Relaxed crystal structures

Sc6Ru7Al16 (Fm-3m), relaxed in r2SCAN+rVV10:
{"group": "Fm-3m", "cell": {"a": 12.291}, "sites": [["Sc", "24e", 0.2894, 0, 0], ["Ru", "4a", 0, 0, 0], ["Ru", "24d", 0, 0.25, 0.25], ["Al", "32f", 0.1204, 0.1204, 0.1204], ["Al", "32f", 0.3351, 0.3351, 0.3351]]}

Zr6Pd7Al16 (Fm-3m), relaxed in r2SCAN+rVV10:
{"group": "Fm-3m", "cell": {"a": 12.342}, "sites": [["Zr", "24e", 0.3123, 0, 0], ["Pd", "4a", 0, 0, 0], ["Pd", "24d", 0, 0.25, 0.25], ["Al", "32f", 0.1203, 0.1203, 0.1203], ["Al", "32f", 0.3335, 0.3335, 0.3335]]}

Sc6Pd7Al16 (Fm-3m), relaxed in r2SCAN+rVV10:
{"group": "Fm-3m", "cell": {"a": 12.382}, "sites": [["Sc", "24e", 0.308, 0, 0], ["Pd", "4a", 0, 0, 0], ["Pd", "24d", 0, 0.25, 0.25], ["Al", "32f", 0.1202, 0.1202, 0.1202], ["Al", "32f", 0.3328, 0.3328, 0.3328]]}

Sc6Rh7Al16 (Fm-3m), relaxed in r2SCAN+rVV10:
{"group": "Fm-3m", "cell": {"a": 12.277}, "sites": [["Sc", "24e", 0.295, 0, 0], ["Rh", "4a", 0, 0, 0], ["Rh", "24d", 0, 0.25, 0.25], ["Al", "32f", 0.1197, 0.1197, 0.1197], ["Al", "32f", 0.3328, 0.3328, 0.3328]]}

Sc6Os7Al16 (Fm-3m), relaxed in r2SCAN+rVV10:
{"group": "Fm-3m", "cell": {"a": 12.317}, "sites": [["Sc", "24e", 0.2861, 0, 0], ["Os", "4a", 0, 0, 0], ["Os", "24d", 0, 0.25, 0.25], ["Al", "32f", 0.1211, 0.1211, 0.1211], ["Al", "32f", 0.3366, 0.3366, 0.3366]]}

Sc6Ru7Ga16 (Fm-3m), relaxed in r2SCAN+rVV10:
{"group": "Fm-3m", "cell": {"a": 12.286}, "sites": [["Sc", "24e", 0.2756, 0, 0], ["Ru", "4a", 0, 0, 0], ["Ru", "24d", 0, 0.25, 0.25], ["Ga", "32f", 0.1247, 0.1247, 0.1247], ["Ga", "32f", 0.345, 0.345, 0.345]]}

Zr6Ru7Al16 (Fm-3m), relaxed in r2SCAN+rVV10:
{"group": "Fm-3m", "cell": {"a": 12.269}, "sites": [["Zr", "24e", 0.2945, 0, 0], ["Ru", "4a", 0, 0, 0], ["Ru", "24d", 0, 0.25, 0.25], ["Al", "32f", 0.1194, 0.1194, 0.1194], ["Al", "32f", 0.3352, 0.3352, 0.3352]]}

Nb6Pd7Al16 (Fm-3m), relaxed in r2SCAN+rVV10:
{"group": "Fm-3m", "cell": {"a": 12.121}, "sites": [["Nb", "24e", 0.3114, 0, 0], ["Pd", "4a", 0, 0, 0], ["Pd", "24d", 0, 0.25, 0.25], ["Al", "32f", 0.1198, 0.1198, 0.1198], ["Al", "32f", 0.3385, 0.3385, 0.3385]]}

Ti6Pd7Al16 (Fm-3m), relaxed in r2SCAN+rVV10:
{"group": "Fm-3m", "cell": {"a": 12.125}, "sites": [["Ti", "24e", 0.3248, 0, 0], ["Pd", "4a", 0, 0, 0], ["Pd", "24d", 0, 0.25, 0.25], ["Al", "32f", 0.1203, 0.1203, 0.1203], ["Al", "32f", 0.3381, 0.3381, 0.3381]]}

Zr6Pd7Al16 (Fm-3m), relaxed in PBEsol:
{"group": "Fm-3m", "cell": {"a": 12.321}, "sites": [["Zr", "24e", 0.3129, 0, 0], ["Pd", "4a", 0, 0, 0], ["Pd", "24d", 0, 0.25, 0.25], ["Al", "32f", 0.1203, 0.1203, 0.1203], ["Al", "32f", 0.3345, 0.3345, 0.3345]]}

Sc6Ru7Al16 (Fm-3m), relaxed in PBEsol:
{"group": "Fm-3m", "cell": {"a": 12.271}, "sites": [["Sc", "24e", 0.2889, 0, 0], ["Ru", "4a", 0, 0, 0], ["Ru", "24d", 0, 0.25, 0.25], ["Al", "32f", 0.1203, 0.1203, 0.1203], ["Al", "32f", 0.3362, 0.3362, 0.3362]]}
